Relaxed structures from a DFT study of an O vacancy holding one H in amorphous Ga-Zn oxide (Ga:Zn = 1:5)

They can include metastable forms and reference structures, such as a clean host or a free molecule. Learned potentials proposed many of the starting structures, and made any amorphous part.

A periodic cell (Ga12HO77Zn60, charge +1), relaxed in r2SCAN:
150
Lattice="12.3414 0 0 0 12.3414 0 0 0 12.3414" pbc="T T T"
Zn 3.504 7.579 0.029
Zn 6.339 2.597 0.288
Zn 3.138 10.235 0.321
Ga 0.226 11.659 0.276
Zn 2.862 2.784 0.519
O 0.925 3.809 0.461
Zn 6.384 10.941 0.62
O 4.848 3.76 0.694
O 4.475 11.564 0.704
O 8.1 2.186 0.848
Zn 11.905 8.293 0.828
Ga 1.552 5.475 0.978
Zn 8.663 8.211 0.979
O 9.601 12.009 1.099
Zn 9.227 3.79 1.303
O 6.874 9.112 1.331
O 0.069 0.712 1.437
O 0.177 6.591 1.401
O 0.027 10.175 1.43
Ga 6.228 7.368 1.519
O 2.863 8.719 1.468
O 7.841 6.51 1.638
Ga 8.329 0.721 1.989
Zn 0.305 2.738 2.031
O 10.237 8.63 1.965
Zn 10.444 10.572 2.107
Zn 4.522 4.953 2.2
O 6.968 11.877 2.219
O 2.431 2.359 2.287
O 10.98 3.734 2.399
O 2.604 5.293 2.485
Zn 1.51 9.763 2.611
Zn 11.526 5.586 2.715
Zn 4.346 11.739 2.701
Zn 1.641 0.69 2.832
O 5.002 6.901 2.787
Zn 11.111 0.611 3.079
O 8.255 3.915 3.173
Zn 3.884 8.496 3.215
Zn 7.004 10.094 3.19
O 2.381 11.402 3.271
Zn 8.242 5.855 3.389
O 5.031 10.053 3.518
O 9.204 1.229 3.558
O 4.651 0.984 3.699
O 0.211 1.606 3.836
Zn 3.718 2.632 3.783
Ga 10.007 8.186 3.804
Zn 9.834 3.075 3.93
O 5.012 4.129 3.859
O 10.106 6.318 3.894
O 10.491 11.314 3.914
O 8.332 8.884 4.054
Ga 2.238 5.241 4.321
O 2.213 8.938 4.256
Zn 6.788 3.596 4.4
O 0.463 5.835 4.438
Zn 5.2 6.054 4.675
Zn 6.062 0.601 4.824
O 11.422 8.672 4.842
Zn 0.776 7.761 4.881
O 7.069 5.828 4.965
O 2.365 3.529 5.079
O 7.069 11.298 5.119
Zn 8.951 12.183 5.069
Zn 2.369 10.844 5.185
Zn 0.469 2.798 5.252
O 3.415 6.285 5.27
O 10.894 3.364 5.506
Zn 11.034 5.393 5.509
Zn 5.18 10.358 5.482
Zn 11.301 10.508 5.468
O 6.473 2.255 5.737
Zn 8.007 9.649 5.803
O 5.276 8.547 6.097
Zn 3.454 7.947 6.349
O 0.681 11.015 6.338
O 3.806 11.39 6.36
Ga 7.705 6.435 6.568
O 9.641 10.594 6.564
O 8.799 0.958 6.73
O 1.526 7.963 6.736
O 9.376 5.726 6.757
Zn 10.292 2.182 6.955
Zn 2.781 3.183 7.006
O 0.96 2.253 7.075
O 8.013 8.205 7.117
Zn 0.559 0.349 7.321
Ga 7.19 1.711 7.332
O 12.023 5.338 7.351
Zn 0.654 9.469 7.521
Zn 1.371 6.256 7.573
O 6.322 5.975 7.748
Zn 9.68 8.974 7.809
Zn 4.316 0.142 7.87
Zn 5.895 8.108 7.868
O 11.107 0.668 8.038
O 2.607 4.844 8.116
O 6.222 0.394 8.182
Zn 0.066 3.535 8.215
Ga 10.344 5.268 8.197
Zn 9.444 11.913 8.183
O 3.641 2.004 8.306
Zn 4.383 5.636 8.269
O 3.93 7.522 8.304
O 10.406 3.464 8.511
O 11.499 8.768 8.5
O 7.607 2.927 8.662
Zn 6.878 4.606 9.062
H 1.677 9.922 9.096
O 1.205 0.346 9.258
O 9.306 10.197 9.322
Zn 2.069 2.067 9.634
O 1.214 6.878 9.583
Zn 2.709 8.139 9.584
Zn 9.215 2.443 9.716
O 10.47 6.268 9.735
O 6.305 8.615 9.667
Zn 4.769 2.573 9.814
O 4.964 4.515 9.827
Ga 11.857 7.506 9.826
O 3.952 11.591 9.773
Zn 11.696 0.865 9.884
Zn 6.92 0.254 10.018
O 8.823 0.532 9.958
O 0.788 3.568 10.009
Ga 2.138 11.269 9.962
Zn 1.969 5.088 10.118
Zn 5.066 10.005 10.285
Zn 7.905 9.543 10.387
Zn 10.856 10.021 10.396
O 7.63 5.457 10.595
Zn 6.687 7.124 10.81
O 3.515 9.046 11.047
O 5.866 1.547 11.075
O 10.719 2.094 11.052
O 6.672 10.914 11.071
O 3.198 2.012 11.194
Ga 9.252 6.056 11.192
O 11.41 11.67 11.174
O 11.663 8.544 11.299
O 8.607 7.85 11.424
Zn 4.271 0.411 11.532
Zn 11.701 3.667 11.582
Zn 4.715 5.071 11.628
Zn 9.726 0.457 11.707
O 1.841 11.371 11.776
O 2.729 5.806 11.856
O 10.104 4.806 12.203
O 5.364 6.859 12.258

A periodic cell (Ga12HO77Zn60, charge +1), relaxed in HSE06:
150
Lattice="12.3414 0 0 0 12.3414 0 0 0 12.3414" pbc="T T T"
Zn 3.507 7.582 0.03
Zn 6.332 2.591 0.29
Zn 3.143 10.233 0.305
Ga 0.225 11.648 0.275
Zn 2.858 2.796 0.514
O 0.926 3.817 0.46
Zn 6.376 10.931 0.623
O 4.844 3.766 0.69
O 4.474 11.562 0.705
Zn 11.895 8.289 0.821
O 8.092 2.193 0.865
Ga 1.55 5.478 0.98
Zn 8.653 8.199 0.99
O 9.619 12.025 1.108
Zn 9.227 3.796 1.305
O 6.868 9.104 1.335
O 0.072 0.703 1.428
O 0.183 6.593 1.403
O 0.03 10.169 1.427
Ga 6.224 7.367 1.525
O 2.867 8.728 1.465
O 7.828 6.51 1.654
Ga 8.336 0.724 1.987
Zn 0.309 2.736 2.024
O 10.233 8.631 1.961
Zn 10.449 10.569 2.108
Zn 4.512 4.951 2.202
O 6.988 11.874 2.207
O 2.433 2.349 2.278
O 10.984 3.74 2.392
O 2.594 5.283 2.487
Zn 1.52 9.768 2.611
Zn 11.532 5.591 2.724
Zn 4.34 11.739 2.707
Zn 1.626 0.69 2.822
O 4.994 6.902 2.781
Zn 11.105 0.614 3.064
O 8.26 3.92 3.185
Zn 3.882 8.507 3.21
Zn 7.002 10.102 3.192
O 2.376 11.409 3.271
Zn 8.248 5.854 3.402
O 5.032 10.056 3.521
O 9.203 1.23 3.556
O 4.658 0.984 3.694
O 0.201 1.614 3.822
Zn 3.718 2.628 3.774
Ga 10.014 8.19 3.799
Zn 9.844 3.074 3.92
O 5.012 4.129 3.854
O 10.11 6.328 3.897
O 10.493 11.322 3.909
O 8.345 8.892 4.045
Ga 2.239 5.234 4.322
O 2.215 8.943 4.26
Zn 6.787 3.609 4.41
O 0.469 5.834 4.444
Zn 5.198 6.051 4.661
Zn 6.061 0.61 4.828
O 11.43 8.676 4.828
Zn 0.783 7.763 4.886
O 7.066 5.83 4.973
O 2.364 3.526 5.076
O 7.068 11.299 5.12
Zn 8.946 12.184 5.067
Zn 0.468 2.79 5.248
Zn 2.364 10.854 5.185
O 3.412 6.276 5.266
O 10.895 3.365 5.505
Zn 11.033 5.39 5.515
Zn 5.18 10.354 5.486
Zn 11.296 10.508 5.456
O 6.487 2.256 5.74
Zn 8.014 9.643 5.795
O 5.273 8.552 6.109
O 0.674 11.016 6.34
O 3.811 11.405 6.348
Zn 3.459 7.927 6.356
Ga 7.708 6.43 6.572
O 9.64 10.592 6.56
O 8.798 0.961 6.73
O 1.529 7.96 6.743
O 9.372 5.721 6.766
Zn 10.286 2.189 6.958
Zn 2.771 3.181 7.008
O 0.952 2.253 7.073
O 8.018 8.198 7.108
Zn 0.551 0.348 7.332
Ga 7.195 1.713 7.335
O 12.02 5.342 7.357
Zn 0.648 9.464 7.51
Zn 1.37 6.254 7.581
O 6.326 5.968 7.745
Zn 9.674 8.988 7.812
Zn 4.322 0.143 7.87
Zn 5.899 8.088 7.87
O 11.103 0.671 8.041
O 2.606 4.841 8.118
O 6.228 0.401 8.183
Zn 0.068 3.541 8.215
Ga 10.346 5.266 8.196
Zn 9.441 11.917 8.18
O 3.637 2.002 8.306
Zn 4.383 5.631 8.282
O 3.929 7.513 8.31
O 10.409 3.468 8.512
O 11.499 8.773 8.507
O 7.612 2.931 8.655
Zn 6.877 4.605 9.068
H 1.683 9.912 9.11
O 1.203 0.337 9.261
O 9.306 10.2 9.326
Zn 2.071 2.057 9.637
O 1.208 6.881 9.587
Zn 2.701 8.149 9.574
Zn 9.218 2.44 9.713
O 10.47 6.268 9.728
O 6.31 8.611 9.665
Zn 4.756 2.572 9.823
O 4.966 4.511 9.834
Ga 11.853 7.505 9.821
O 3.948 11.582 9.771
Zn 11.69 0.854 9.885
Zn 6.921 0.258 10.021
O 8.824 0.534 9.966
O 0.793 3.563 10.006
Ga 2.14 11.272 9.967
Zn 1.957 5.092 10.118
Zn 5.07 9.999 10.283
Zn 7.9 9.546 10.381
Zn 10.867 10.018 10.386
O 7.638 5.465 10.587
Zn 6.698 7.131 10.824
O 3.52 9.039 11.043
O 5.862 1.546 11.079
O 10.725 2.094 11.051
O 6.667 10.913 11.072
O 3.196 2 11.197
Ga 9.254 6.06 11.183
O 11.413 11.663 11.177
O 11.653 8.532 11.293
O 8.61 7.847 11.431
Zn 4.276 0.403 11.526
Zn 11.698 3.67 11.578
Zn 4.712 5.08 11.631
Zn 9.742 0.462 11.71
O 1.832 11.359 11.772
O 2.724 5.81 11.861
O 10.099 4.813 12.195
O 5.367 6.861 12.263

A periodic cell (Ga12HO77Zn60, net moment 1 μB), relaxed in r2SCAN:
150
Lattice="12.3414 0 0 0 12.3414 0 0 0 12.3414" pbc="T T T"
Zn 3.477 7.578 0.009
Zn 6.287 2.587 0.304
Zn 3.136 10.235 0.296
Ga 0.257 11.688 0.282
Zn 2.826 2.809 0.545
O 0.885 3.831 0.489
Zn 6.363 10.954 0.607
O 4.813 3.772 0.722
Zn 11.863 8.32 0.747
O 4.46 11.581 0.706
O 8.047 2.206 0.887
Ga 1.515 5.501 0.992
Zn 8.628 8.222 0.968
O 9.598 12.062 1.13
O 6.842 9.119 1.327
Zn 9.178 3.802 1.355
O 0.135 6.626 1.387
O 0.017 10.183 1.408
O 0.08 0.729 1.457
Ga 6.198 7.376 1.521
O 2.842 8.727 1.462
O 7.813 6.523 1.658
O 10.211 8.651 1.93
Ga 8.299 0.737 2.01
Zn 0.282 2.759 2.065
Zn 10.443 10.591 2.089
Zn 4.478 4.971 2.224
O 6.949 11.88 2.215
O 2.397 2.383 2.316
O 10.961 3.756 2.441
O 2.56 5.319 2.508
Zn 1.488 9.768 2.608
Zn 11.497 5.62 2.72
Zn 4.312 11.752 2.703
O 4.976 6.912 2.797
Zn 1.62 0.703 2.865
Zn 11.082 0.625 3.074
O 8.228 3.937 3.209
Zn 3.852 8.51 3.214
Zn 6.977 10.105 3.182
O 2.358 11.41 3.288
Zn 8.212 5.881 3.413
O 5.007 10.065 3.513
O 9.172 1.247 3.58
O 4.64 1.013 3.681
Zn 3.687 2.651 3.809
Ga 9.99 8.211 3.772
O 0.178 1.611 3.861
O 4.974 4.154 3.886
O 10.077 6.344 3.904
O 10.463 11.327 3.907
Zn 9.809 3.087 3.958
O 8.309 8.893 4.035
Ga 2.198 5.271 4.348
O 2.192 8.95 4.258
Zn 6.751 3.622 4.428
O 0.429 5.877 4.461
Zn 5.16 6.09 4.699
Zn 6.026 0.61 4.832
O 11.422 8.719 4.762
Zn 0.754 7.804 4.941
O 7.029 5.832 4.983
O 2.332 3.555 5.099
O 7.042 11.31 5.116
Zn 8.931 12.183 5.079
Zn 2.318 10.831 5.217
Zn 0.446 2.801 5.279
O 3.374 6.325 5.286
O 10.874 3.379 5.524
Zn 11.018 5.412 5.527
Zn 5.141 10.372 5.478
Zn 11.284 10.521 5.465
O 6.457 2.259 5.748
Zn 7.978 9.656 5.786
O 5.235 8.561 6.095
O 0.642 11.006 6.349
O 3.788 11.441 6.337
Zn 3.417 7.98 6.394
Ga 7.668 6.43 6.589
O 9.611 10.586 6.553
O 8.787 0.954 6.744
O 9.343 5.731 6.778
O 1.507 8.062 6.79
Zn 10.287 2.175 6.965
Zn 2.744 3.224 7.042
O 0.945 2.251 7.093
O 7.937 8.213 7.094
Ga 7.176 1.706 7.342
Zn 0.561 0.329 7.356
O 12.015 5.315 7.359
Zn 1.3 6.338 7.613
Zn 0.509 9.49 7.669
O 6.286 5.976 7.768
Zn 9.634 8.916 7.778
Zn 4.284 0.148 7.894
Zn 5.87 8.135 7.872
O 11.103 0.676 8.062
O 2.563 4.901 8.119
O 6.203 0.393 8.187
Zn 0.052 3.533 8.241
Ga 10.335 5.274 8.205
O 11.372 8.265 8.177
Zn 9.461 11.893 8.191
O 3.628 2.031 8.318
Zn 4.334 5.687 8.318
O 3.918 7.574 8.35
O 10.384 3.459 8.498
O 7.579 2.927 8.673
Zn 6.84 4.605 9.076
H 0.242 10.344 9.159
O 1.235 0.352 9.273
O 9.437 10.164 9.31
Zn 2.634 8.359 9.517
O 1.205 6.95 9.612
Zn 2.057 2.07 9.662
Zn 9.204 2.438 9.705
O 6.365 8.651 9.651
Zn 4.747 2.582 9.833
O 4.927 4.525 9.842
O 10.484 6.123 9.827
Ga 11.781 7.467 9.789
O 3.949 11.593 9.774
Zn 11.722 0.89 9.905
Ga 2.098 11.142 9.885
Zn 6.901 0.262 10.026
O 8.809 0.524 9.957
O 0.78 3.592 10.032
Zn 1.929 5.15 10.118
Zn 11.136 10.157 10.212
Zn 5.102 10.024 10.272
Zn 8 9.56 10.375
O 7.58 5.45 10.62
Zn 6.671 7.154 10.808
O 10.694 2.124 11.047
O 5.834 1.54 11.088
O 3.579 9.043 11.066
O 6.726 10.908 11.072
O 3.179 2.042 11.224
Ga 9.207 6.021 11.228
O 11.608 8.569 11.215
O 11.39 11.754 11.238
O 8.585 7.828 11.424
Zn 4.199 0.399 11.507
Zn 11.665 3.692 11.601
Zn 4.695 5.076 11.646
Zn 9.711 0.467 11.712
O 1.839 11.364 11.738
O 2.704 5.806 11.882
O 10.057 4.803 12.275
O 5.351 6.86 12.26

A periodic cell (Ga12HO77Zn60, net moment 1 μB), relaxed in HSE06:
150
Lattice="12.3414 0 0 0 12.3414 0 0 0 12.3414" pbc="T T T"
Zn 3.481 7.581 0.016
Zn 6.279 2.578 0.306
Zn 3.134 10.232 0.275
Ga 0.251 11.676 0.281
Zn 2.825 2.821 0.539
O 0.886 3.838 0.486
Zn 6.349 10.941 0.607
O 4.811 3.778 0.717
Zn 11.859 8.318 0.747
O 4.452 11.575 0.703
O 8.037 2.212 0.902
Ga 1.514 5.502 0.993
Zn 8.619 8.211 0.982
O 9.619 12.083 1.146
O 6.836 9.111 1.33
O 0.083 0.722 1.445
Zn 9.176 3.807 1.352
O 0.141 6.624 1.389
O 0.02 10.179 1.41
Ga 6.195 7.374 1.528
O 2.844 8.736 1.461
O 7.802 6.524 1.673
O 10.208 8.653 1.927
Ga 8.303 0.74 2.011
Zn 0.285 2.757 2.054
Zn 10.448 10.588 2.095
Zn 4.47 4.969 2.224
O 6.968 11.873 2.196
O 2.401 2.373 2.306
O 10.962 3.762 2.429
O 2.551 5.308 2.509
Zn 1.499 9.775 2.611
Zn 11.503 5.625 2.728
Zn 4.307 11.752 2.706
O 4.968 6.913 2.791
Zn 1.602 0.704 2.853
Zn 11.071 0.629 3.057
O 8.233 3.94 3.219
Zn 3.851 8.521 3.209
Zn 6.975 10.114 3.182
O 2.353 11.42 3.288
Zn 8.219 5.878 3.424
O 5.009 10.069 3.515
O 9.166 1.249 3.582
O 4.651 1.013 3.673
O 0.164 1.623 3.842
Zn 3.689 2.646 3.796
Ga 9.998 8.215 3.768
Zn 9.819 3.087 3.947
O 4.977 4.151 3.878
O 10.082 6.354 3.906
O 10.469 11.337 3.905
O 8.323 8.904 4.027
Ga 2.199 5.263 4.348
O 2.197 8.957 4.263
Zn 6.75 3.625 4.434
O 0.436 5.876 4.465
Zn 5.16 6.082 4.682
O 11.43 8.722 4.749
Zn 6.012 0.616 4.852
Zn 0.762 7.809 4.946
O 7.029 5.836 4.988
O 2.332 3.55 5.094
O 7.039 11.311 5.119
Zn 8.925 12.185 5.08
Zn 2.318 10.846 5.217
Zn 0.444 2.794 5.271
O 3.375 6.311 5.283
O 10.874 3.381 5.521
Zn 11.019 5.41 5.532
Zn 5.144 10.364 5.481
Zn 11.282 10.52 5.456
O 6.464 2.261 5.757
Zn 7.985 9.651 5.779
O 5.235 8.566 6.107
O 3.8 11.46 6.32
Zn 3.425 7.958 6.398
O 0.639 11.013 6.352
O 9.61 10.589 6.547
Ga 7.674 6.427 6.589
O 8.785 0.961 6.746
O 9.343 5.727 6.785
O 1.513 8.053 6.795
Zn 10.278 2.185 6.967
Zn 2.735 3.217 7.039
O 0.935 2.254 7.088
O 7.948 8.206 7.085
Ga 7.179 1.709 7.348
Zn 0.548 0.333 7.367
O 12.011 5.324 7.366
Zn 1.305 6.332 7.619
Zn 0.527 9.495 7.662
O 6.295 5.967 7.762
Zn 9.635 8.934 7.779
Zn 4.287 0.147 7.895
Zn 5.877 8.11 7.873
O 11.095 0.683 8.066
O 2.565 4.891 8.12
O 6.206 0.4 8.19
Zn 0.053 3.541 8.239
Ga 10.336 5.272 8.204
O 11.379 8.304 8.197
Zn 9.457 11.899 8.19
O 3.625 2.029 8.317
Zn 4.34 5.669 8.321
O 3.924 7.551 8.349
O 10.387 3.465 8.501
O 7.585 2.93 8.67
Zn 6.843 4.605 9.082
H 0.289 10.353 9.197
O 1.228 0.354 9.276
O 9.428 10.172 9.313
Zn 2.642 8.337 9.512
O 1.199 6.941 9.614
O 6.363 8.646 9.649
Zn 2.06 2.065 9.663
Zn 9.207 2.433 9.704
Zn 4.735 2.579 9.84
O 4.933 4.519 9.848
O 10.477 6.137 9.814
Ga 11.783 7.468 9.783
O 3.933 11.582 9.768
Zn 11.713 0.875 9.908
Ga 2.083 11.144 9.885
Zn 6.901 0.265 10.031
O 8.806 0.528 9.97
O 0.781 3.587 10.028
Zn 1.921 5.147 10.119
Zn 11.123 10.143 10.222
Zn 5.095 10.016 10.265
Zn 7.987 9.563 10.368
O 7.587 5.462 10.612
Zn 6.679 7.162 10.823
O 10.699 2.124 11.047
O 5.826 1.535 11.092
O 3.578 9.031 11.06
O 6.712 10.905 11.069
O 3.177 2.032 11.226
Ga 9.209 6.03 11.217
O 11.607 8.556 11.215
O 11.386 11.745 11.242
O 8.587 7.828 11.434
Zn 4.196 0.388 11.498
Zn 11.661 3.695 11.597
Zn 4.694 5.083 11.647
Zn 9.725 0.476 11.72
O 1.824 11.35 11.731
O 2.701 5.809 11.888
O 10.05 4.81 12.262
O 5.354 6.86 12.267

A periodic cell (Ga12HO77Zn60, charge -1), relaxed in r2SCAN:
150
Lattice="12.3414 0 0 0 12.3414 0 0 0 12.3414" pbc="T T T"
Zn 6.256 2.55 0.312
Zn 3.144 10.206 0.268
Ga 0.307 11.676 0.252
Zn 2.809 2.803 0.537
O 0.87 3.838 0.495
Zn 6.356 10.899 0.586
O 4.796 3.748 0.74
Zn 11.878 8.349 0.718
O 4.469 11.559 0.687
O 8.017 2.209 0.915
Ga 1.509 5.507 0.996
Zn 8.641 8.192 0.981
O 9.653 12.118 1.179
O 6.854 9.08 1.328
O 0.117 0.727 1.425
Zn 9.151 3.799 1.377
O 0.119 6.633 1.361
O 0.053 10.191 1.413
Ga 6.214 7.339 1.539
O 2.84 8.704 1.454
O 7.833 6.492 1.692
O 10.224 8.662 1.919
Ga 8.28 0.732 2.025
Zn 0.266 2.769 2.065
Zn 10.48 10.596 2.104
Zn 4.467 4.965 2.233
O 6.971 11.831 2.168
O 2.379 2.397 2.311
O 10.939 3.77 2.451
O 2.549 5.32 2.515
Zn 1.531 9.787 2.612
Zn 11.488 5.64 2.715
Zn 4.388 11.78 2.675
Zn 1.611 0.702 2.839
O 4.981 6.889 2.808
Zn 11.062 0.63 3.031
Zn 3.862 8.492 3.192
Zn 7.007 10.108 3.182
O 8.193 3.909 3.258
O 2.419 11.441 3.259
Zn 8.195 5.856 3.467
O 5.027 10.047 3.48
O 4.717 1.067 3.608
O 9.152 1.254 3.59
O 0.158 1.619 3.833
Zn 3.671 2.644 3.792
Ga 10.003 8.223 3.768
O 4.981 4.136 3.888
O 10.073 6.354 3.91
O 10.481 11.345 3.916
Zn 9.807 3.085 3.971
O 8.334 8.919 4.047
O 2.238 8.982 4.269
Zn 6.702 3.421 4.379
Ga 2.181 5.27 4.356
O 0.424 5.903 4.451
Zn 5.167 6.045 4.722
O 11.449 8.756 4.718
O 7.029 5.904 5.012
Zn 0.77 7.846 4.951
Zn 5.64 0.5 5.149
O 2.325 3.548 5.095
O 7.024 11.302 5.147
Zn 8.882 12.201 5.066
Zn 2.411 10.908 5.187
Zn 0.444 2.774 5.281
O 3.376 6.307 5.283
Zn 5.214 10.257 5.44
O 10.881 3.395 5.522
Zn 11.03 5.429 5.535
Zn 11.353 10.55 5.469
O 6.331 2.209 5.82
Zn 8.027 9.693 5.808
O 5.195 8.518 6.136
O 4.031 11.671 6.151
O 0.754 11.048 6.294
Zn 3.381 7.937 6.423
Ga 7.674 6.474 6.612
O 9.673 10.604 6.552
O 8.788 0.978 6.731
O 9.351 5.762 6.797
O 1.48 8.073 6.784
Zn 10.272 2.214 6.967
O 0.954 2.251 7.095
Zn 2.738 3.24 7.056
O 7.954 8.252 7.111
Zn 0.546 0.316 7.362
Ga 7.18 1.694 7.359
O 12.027 5.302 7.358
Zn 1.275 6.375 7.656
O 6.287 5.999 7.792
Zn 9.7 8.925 7.775
Zn 0.605 9.56 7.811
Zn 4.323 0.15 7.944
Zn 5.844 8.118 7.907
O 11.098 0.745 8.057
O 2.559 4.913 8.12
O 6.245 0.359 8.21
Zn 0.043 3.52 8.247
Ga 10.357 5.314 8.219
O 11.405 8.193 8.167
Zn 9.497 11.891 8.185
O 3.633 2.028 8.322
Zn 4.31 5.726 8.382
O 3.873 7.6 8.394
O 10.373 3.493 8.508
O 7.581 2.918 8.685
H 11.955 10.657 8.721
Zn 6.84 4.6 9.061
O 1.246 0.301 9.264
O 9.371 10.158 9.29
Zn 2.541 8.549 9.451
Zn 2.048 2.022 9.659
Zn 9.222 2.433 9.706
O 1.214 6.943 9.655
O 6.361 8.603 9.677
O 3.966 11.576 9.746
Zn 4.741 2.577 9.847
Ga 11.796 7.48 9.812
Ga 2.104 11.023 9.8
Zn 11.741 0.854 9.906
O 4.931 4.519 9.851
O 10.52 6.106 9.871
O 8.83 0.524 9.98
O 0.791 3.571 10.031
Zn 6.926 0.243 10.053
Zn 1.916 5.15 10.12
Zn 11.132 10.203 10.114
Zn 5.106 9.998 10.275
Zn 7.992 9.513 10.369
O 7.593 5.416 10.617
Zn 6.67 7.11 10.829
O 10.716 2.115 11.043
O 5.82 1.514 11.089
O 3.626 9.007 11.076
O 6.734 10.88 11.062
O 3.173 2.034 11.221
Ga 9.214 5.994 11.234
O 11.611 8.644 11.19
O 11.396 11.741 11.253
O 8.587 7.791 11.44
Zn 4.159 0.358 11.476
Zn 11.666 3.687 11.596
Zn 9.745 0.467 11.733
Zn 4.684 5.045 11.659
O 1.878 11.358 11.691
O 2.711 5.776 11.897
O 10.047 4.776 12.292
O 5.366 6.809 12.285
Zn 3.487 7.554 12.32

A periodic cell (Ga12HO77Zn60, charge -1), relaxed in HSE06:
150
Lattice="12.3414 0 0 0 12.3414 0 0 0 12.3414" pbc="T T T"
Zn 6.251 2.543 0.313
Zn 3.142 10.207 0.254
Ga 0.302 11.666 0.253
Zn 2.81 2.817 0.532
O 0.873 3.845 0.492
Zn 6.347 10.892 0.592
O 4.796 3.756 0.733
Zn 11.873 8.346 0.715
O 4.464 11.557 0.686
O 8.01 2.215 0.93
Ga 1.509 5.508 0.997
Zn 8.631 8.183 0.994
O 9.669 12.134 1.191
O 6.847 9.074 1.333
O 0.119 0.719 1.417
Zn 9.154 3.804 1.372
O 0.126 6.633 1.363
O 0.056 10.186 1.413
Ga 6.211 7.34 1.545
O 2.845 8.714 1.454
O 7.821 6.492 1.704
O 10.221 8.664 1.915
Ga 8.288 0.736 2.027
Zn 0.27 2.764 2.053
Zn 10.485 10.594 2.107
Zn 4.459 4.965 2.232
O 6.993 11.829 2.155
O 2.384 2.386 2.301
O 10.943 3.775 2.439
O 2.54 5.309 2.516
Zn 1.538 9.79 2.616
Zn 11.497 5.643 2.724
Zn 4.377 11.778 2.679
Zn 1.596 0.702 2.83
O 4.974 6.89 2.801
Zn 11.054 0.632 3.021
Zn 3.863 8.504 3.192
Zn 7.007 10.118 3.186
O 8.199 3.913 3.269
O 2.41 11.448 3.262
Zn 8.202 5.854 3.477
O 5.029 10.053 3.484
O 4.722 1.065 3.604
O 9.15 1.257 3.592
O 0.148 1.629 3.819
Zn 3.673 2.641 3.778
Ga 10.012 8.226 3.761
O 4.985 4.134 3.879
O 10.079 6.362 3.911
O 10.485 11.352 3.912
Zn 9.819 3.085 3.96
O 8.349 8.925 4.037
O 2.242 8.987 4.274
Zn 6.701 3.419 4.379
Ga 2.184 5.264 4.357
O 0.432 5.9 4.457
Zn 5.169 6.038 4.706
O 11.459 8.759 4.701
O 7.029 5.917 5.014
Zn 0.777 7.849 4.961
O 2.327 3.545 5.09
O 7.026 11.294 5.145
Zn 8.877 12.204 5.069
Zn 5.634 0.504 5.151
Zn 2.405 10.916 5.189
Zn 0.444 2.769 5.276
O 3.379 6.295 5.281
Zn 5.218 10.262 5.444
O 10.881 3.396 5.521
Zn 11.03 5.426 5.54
Zn 11.35 10.548 5.46
O 6.34 2.205 5.822
Zn 8.038 9.682 5.8
O 4.034 11.677 6.148
O 5.193 8.532 6.15
O 0.749 11.054 6.297
Zn 3.39 7.918 6.428
O 9.673 10.605 6.546
Ga 7.679 6.471 6.611
O 8.785 0.982 6.733
O 9.349 5.755 6.803
O 1.488 8.066 6.791
Zn 10.262 2.222 6.969
O 0.945 2.252 7.092
Zn 2.729 3.233 7.055
O 7.964 8.243 7.105
Zn 0.534 0.316 7.378
Ga 7.181 1.695 7.361
O 12.022 5.309 7.365
Zn 1.277 6.37 7.662
O 6.294 5.988 7.784
Zn 9.7 8.941 7.779
Zn 0.616 9.569 7.812
Zn 4.326 0.151 7.947
Zn 5.849 8.096 7.907
O 11.09 0.756 8.061
O 2.56 4.904 8.121
O 6.246 0.365 8.212
Zn 0.043 3.525 8.246
Ga 10.356 5.31 8.217
O 11.412 8.221 8.179
Zn 9.5 11.892 8.183
O 3.63 2.025 8.323
Zn 4.316 5.707 8.377
O 3.879 7.578 8.396
O 10.375 3.497 8.511
O 7.586 2.921 8.677
H 11.943 10.694 8.721
Zn 6.843 4.599 9.068
O 1.241 0.302 9.272
O 9.364 10.162 9.294
Zn 2.548 8.517 9.456
Zn 2.052 2.016 9.662
Zn 9.226 2.426 9.703
O 1.204 6.93 9.657
O 6.36 8.602 9.674
O 3.954 11.566 9.741
Ga 11.795 7.481 9.805
Ga 2.093 11.023 9.801
Zn 11.732 0.837 9.909
Zn 4.73 2.576 9.855
O 4.936 4.515 9.857
O 10.507 6.122 9.855
O 8.828 0.527 9.993
O 0.793 3.565 10.028
Zn 6.926 0.245 10.056
Zn 1.911 5.145 10.12
Zn 11.127 10.195 10.118
Zn 5.103 9.992 10.271
Zn 7.981 9.518 10.366
O 7.597 5.428 10.611
Zn 6.68 7.12 10.841
O 10.722 2.114 11.044
O 5.816 1.511 11.093
O 3.623 9.002 11.073
O 6.722 10.879 11.064
O 3.174 2.026 11.224
Ga 9.214 6.001 11.224
O 11.613 8.633 11.186
O 11.392 11.733 11.261
O 8.59 7.792 11.45
Zn 4.16 0.351 11.468
Zn 11.665 3.688 11.591
Zn 9.758 0.475 11.74
Zn 4.685 5.057 11.66
O 1.864 11.345 11.686
O 2.709 5.782 11.903
O 10.041 4.782 12.277
O 5.369 6.814 12.29
Zn 3.493 7.56 12.329
